Relaxed crystal structures

Co3Ru (P-6m2), relaxed in r2SCAN:
{"group": "P-6m2", "cell": {"a": 2.574, "c": 8.062}, "sites": [["Co", "1a", 0, 0, 0], ["Co", "2h", "1/3", "2/3", 0.2428], ["Ru", "1b", 0, 0, 0.5]]}

WCo3 (P-6m2), relaxed in r2SCAN:
{"group": "P-6m2", "cell": {"a": 2.624, "c": 8.227}, "sites": [["W", "1a", 0, 0, 0], ["Co", "1b", 0, 0, 0.5], ["Co", "2h", "1/3", "2/3", 0.2674]]}

Os3Rh (P-6m2), relaxed in r2SCAN:
{"group": "P-6m2", "cell": {"a": 2.73, "c": 8.65}, "sites": [["Os", "1a", 0, 0, 0], ["Os", "2h", "1/3", "2/3", 0.2454], ["Rh", "1b", 0, 0, 0.5]]}

Cu3Zn (P-6m2), relaxed in r2SCAN:
{"group": "P-6m2", "cell": {"a": 2.576, "c": 8.322}, "sites": [["Cu", "1a", 0, 0, 0], ["Cu", "2h", "1/3", "2/3", 0.2454], ["Zn", "1b", 0, 0, 0.5]]}

Ag3Ga (P-6m2), relaxed in r2SCAN:
{"group": "P-6m2", "cell": {"a": 2.93, "c": 9.162}, "sites": [["Ag", "1a", 0, 0, 0], ["Ag", "2h", "1/3", "2/3", 0.2579], ["Ga", "1b", 0, 0, 0.5]]}

AgZn3 (P-6m2), relaxed in r2SCAN:
{"group": "P-6m2", "cell": {"a": 2.83, "c": 8.646}, "sites": [["Ag", "1a", 0, 0, 0], ["Zn", "1b", 0, 0, 0.5], ["Zn", "2h", "1/3", "2/3", 0.2559]]}

AgCd3 (P-6m2), relaxed in r2SCAN:
{"group": "P-6m2", "cell": {"a": 3.116, "c": 9.545}, "sites": [["Ag", "1a", 0, 0, 0], ["Cd", "1b", 0, 0, 0.5], ["Cd", "2h", "1/3", "2/3", 0.2386]]}

Fe3Ru (P-6m2), relaxed in r2SCAN:
{"group": "P-6m2", "cell": {"a": 2.652, "c": 8.303}, "sites": [["Fe", "1a", 0, 0, 0], ["Fe", "2h", "1/3", "2/3", 0.2491], ["Ru", "1b", 0, 0, 0.5]]}

Fe3Ru (P-6m2), no spin, relaxed in r2SCAN:
{"group": "P-6m2", "cell": {"a": 2.537, "c": 7.853}, "sites": [["Fe", "1a", 0, 0, 0], ["Fe", "2h", "1/3", "2/3", 0.2387], ["Ru", "1b", 0, 0, 0.5]]}
